Relaxed surfaces of Zr7C5Ga4 (P-3m1)

Miller indices refer to the conventional cell with roughly a = 3.3 Å, c = 25.6 Å. A slab's termination, or an adsorbate's site, needn't be the most stable one. Unless it was free, the lattice is the bulk crystal's, which may come from another functional.

A (0001) slab (5 C, 4 Ga and 7 Zr atoms), relaxed in r2SCAN with the first 10 atoms held:
16
Lattice="3.3459 0 0 -1.673 2.8977 0 0 0 38.8372" pbc="T T F"
Zr 0 1.932 12.339
C 0 0 13.657
Zr 1.673 0.966 14.974
C 0 1.932 16.423
Zr 0 0 17.611
Ga 1.673 0.966 19.813
Ga 0 0 21.642
Zr 0 1.932 23.911
C 1.673 0.966 25.075
Zr 0 0 26.49
Ga 0 1.932 7.514
Zr 0 0 9.701
C 1.673 0.966 10.885
C 0 1.932 27.885
Zr 1.673 0.966 29.083
Ga 0 0 31.279
